Relaxed structures: Pm-3m YPt3(111) on Fm-3m Cu(111)

3 cells of YPt3(111) on 16 of Cu(111), with [11-2] along [10-1]; the film is strained by +0.8% and +0.8% in the plane and −0.5% along its normal. The learned potential PET-MAD placed the film on the substrate, for up to three pairs of terminations. DFT then relaxed up to 6 Å on each side of the interface, with the rest of the substrate held and the rest of the film rigid, and the same atoms of each slab alone.

The interface (96 Cu, 45 Pt and 15 Y atoms), relaxed in r2SCAN+rVV10:
156
Lattice="10.0957 0 0 -5.0479 8.7432 0 0 0 35.84" pbc="T T F"
Cu 1.262 0.724 6.892
Cu 3.787 0.724 6.892
Cu 6.31 0.724 6.892
Cu 8.834 0.724 6.892
Cu 0.001 2.909 6.892
Cu 2.524 2.909 6.892
Cu 5.048 2.909 6.892
Cu 7.572 2.909 6.892
Cu -1.261 5.095 6.892
Cu 1.262 5.095 6.892
Cu 3.786 5.095 6.892
Cu 6.31 5.095 6.892
Cu -2.523 7.281 6.892
Cu 0.001 7.281 6.892
Cu 2.525 7.281 6.892
Cu 5.048 7.281 6.892
Cu 0 1.452 8.92
Cu 2.524 1.452 8.92
Cu 5.048 1.452 8.92
Cu 7.572 1.452 8.92
Cu -1.262 3.638 8.92
Cu 1.262 3.638 8.92
Cu 3.786 3.638 8.92
Cu 6.31 3.638 8.92
Cu -2.524 5.824 8.92
Cu 0 5.824 8.92
Cu 2.524 5.824 8.92
Cu 5.048 5.824 8.92
Cu -3.786 8.009 8.92
Cu -1.262 8.009 8.92
Cu 1.262 8.009 8.92
Cu 3.786 8.009 8.92
Cu 0.005 0.002 10.952
Cu 2.529 0.002 10.952
Cu 5.053 0.002 10.952
Cu 7.577 0.002 10.952
Cu -1.257 2.188 10.952
Cu 1.267 2.188 10.952
Cu 3.791 2.188 10.952
Cu 6.315 2.188 10.952
Cu -2.519 4.374 10.952
Cu 0.005 4.374 10.952
Cu 2.529 4.374 10.952
Cu 5.053 4.374 10.952
Cu -3.781 6.559 10.952
Cu -1.257 6.559 10.952
Cu 1.267 6.559 10.952
Cu 3.791 6.559 10.952
Cu 1.278 0.73 12.995
Cu 3.806 0.731 12.996
Cu 6.323 0.731 13.008
Cu 8.856 0.732 13.01
Cu 0.013 2.911 13.006
Cu 2.543 2.926 12.985
Cu 5.065 2.91 13.011
Cu 7.588 2.911 12.993
Cu -1.25 5.1 13.014
Cu 1.283 5.103 13.01
Cu 3.801 5.102 13.011
Cu 6.335 5.096 13.006
Cu -2.504 7.285 12.994
Cu 0.028 7.275 12.986
Cu 2.543 7.284 13.01
Cu 5.053 7.28 12.983
Cu 2.559 1.5 15.014
Cu -3.798 7.981 15.006
Cu -1.178 7.991 15.011
Cu 0.062 1.45 15.097
Cu 5.07 1.442 15.097
Cu 7.608 1.453 15.058
Cu -1.247 3.623 15.057
Cu 1.295 3.634 15.052
Cu 3.816 3.637 15.061
Cu 6.357 3.624 15.055
Cu 0.025 5.812 15.062
Cu 2.564 5.831 15.101
Cu 5.1 5.82 15.052
Cu -2.493 5.858 15.089
Cu 1.286 8.008 15.052
Cu 3.826 8.015 15.059
Cu -2.498 8.731 16.832
Cu 0.012 4.327 17.036
Cu 5.083 4.364 17.034
Cu 2.532 8.689 17.035
Cu -1.221 2.152 17.126
Cu 6.355 2.162 17.125
Cu -2.509 4.433 17.102
Cu 2.539 4.373 17.12
Cu 1.242 6.561 17.119
Cu 3.89 6.571 17.11
Cu 0.071 0.027 17.172
Cu 5.056 0.036 17.24
Cu 1.326 2.184 17.237
Cu 3.801 2.172 17.167
Cu -1.23 6.603 17.176
Cu -3.74 6.586 17.268
Pt 0.039 1.566 19.396
Pt 5.131 1.673 19.385
Pt 2.662 3.092 19.38
Pt -2.39 5.947 19.405
Pt 0.071 7.375 19.394
Pt 5.076 7.463 19.398
Y 2.613 0.161 19.501
Pt 7.699 0.195 19.467
Pt 5.119 4.518 19.483
Pt 0.086 4.583 19.469
Y 7.666 3.082 19.585
Y 2.609 5.999 19.581
Y 0.933 3.071 21.75
Pt 0.928 0.163 21.787
Y 5.966 0.164 21.751
Pt 3.453 1.625 21.79
Pt 8.511 1.615 21.833
Pt 5.96 3.073 21.825
Pt 3.452 4.521 21.826
Pt -1.587 4.551 21.831
Pt 0.917 6 21.833
Y 5.978 6 21.768
Pt -1.597 7.45 21.789
Pt 3.46 7.467 21.828
Pt 4.296 0.17 24.138
Y 9.344 0.17 24.138
Pt 1.772 1.628 24.138
Pt 6.82 1.628 24.138
Pt -0.752 3.085 24.138
Y 4.296 3.085 24.138
Pt 1.772 4.542 24.138
Pt 6.82 4.542 24.138
Y -0.752 5.999 24.138
Pt 4.296 5.999 24.138
Pt -3.276 7.456 24.138
Pt 1.772 7.456 24.138
Y 2.614 0.172 26.468
Pt 7.638 0.173 26.473
Pt 0.102 1.65 26.473
Pt 5.151 1.608 26.473
Pt 2.59 3.087 26.473
Y 7.662 3.087 26.468
Pt 0.103 4.523 26.473
Pt 5.15 4.564 26.473
Pt -2.458 6.002 26.473
Y 2.614 6.001 26.468
Pt 5.151 7.437 26.473
Pt 0.102 7.479 26.473
Pt 0.947 0.175 28.763
Pt 3.45 1.619 28.764
Pt 8.499 1.644 28.762
Pt 5.995 3.089 28.763
Pt -1.598 4.534 28.764
Pt 3.451 4.558 28.762
Pt 0.947 6.003 28.763
Pt 3.45 7.448 28.764
Pt -1.597 7.473 28.762
Y 5.979 0.174 28.969
Y 0.931 3.089 28.969
Y 5.979 6.003 28.969

The strained slab of Pm-3m YPt3(111) alone (45 Pt and 15 Y atoms), relaxed in r2SCAN+rVV10:
60
Lattice="10.0957 0 0 -5.0479 8.7432 0 0 0 23.04" pbc="T T F"
Y 2.612 0.191 6.727
Y 7.66 3.106 6.727
Y 2.612 6.02 6.727
Pt 7.639 0.19 6.917
Pt 0.085 1.642 6.912
Pt 5.146 1.629 6.917
Pt 2.591 3.104 6.917
Pt 0.098 4.543 6.917
Pt 5.133 4.557 6.912
Pt -2.457 6.018 6.917
Pt 0.085 7.471 6.912
Pt 5.146 7.457 6.917
Pt 0.952 0.189 9.182
Y 5.976 0.188 9.187
Pt 3.445 1.633 9.184
Pt 8.49 1.666 9.182
Y 0.929 3.102 9.187
Pt 6 3.103 9.182
Pt -1.603 4.547 9.184
Pt 3.442 4.58 9.182
Pt 0.952 6.018 9.182
Y 5.976 6.016 9.187
Pt -1.606 7.495 9.182
Pt 3.445 7.461 9.184
Pt 4.296 0.19 11.52
Y 9.344 0.19 11.52
Pt 1.772 1.648 11.52
Pt 6.82 1.648 11.52
Pt -0.752 3.105 11.52
Y 4.296 3.105 11.52
Pt 1.772 4.562 11.52
Pt 6.82 4.562 11.52
Y -0.752 6.019 11.52
Pt 4.296 6.019 11.52
Pt -3.276 7.476 11.52
Pt 1.772 7.476 11.52
Y 2.614 0.192 13.849
Y 7.661 3.107 13.849
Y 2.614 6.021 13.849
Pt 7.637 0.193 13.854
Pt 5.151 1.628 13.854
Pt 0.102 1.67 13.854
Pt 2.59 3.107 13.854
Pt 0.103 4.543 13.854
Pt 5.15 4.584 13.854
Pt -2.458 6.022 13.854
Pt 0.102 7.499 13.854
Pt 5.151 7.457 13.854
Pt 0.947 0.195 16.144
Pt 3.449 1.639 16.145
Pt 8.498 1.664 16.143
Pt 5.995 3.109 16.144
Pt -1.598 4.554 16.145
Pt 3.45 4.578 16.143
Pt 0.947 6.023 16.144
Pt -1.598 7.493 16.143
Pt 3.45 7.468 16.145
Y 5.979 0.194 16.35
Y 0.931 3.109 16.35
Y 5.979 6.023 16.35
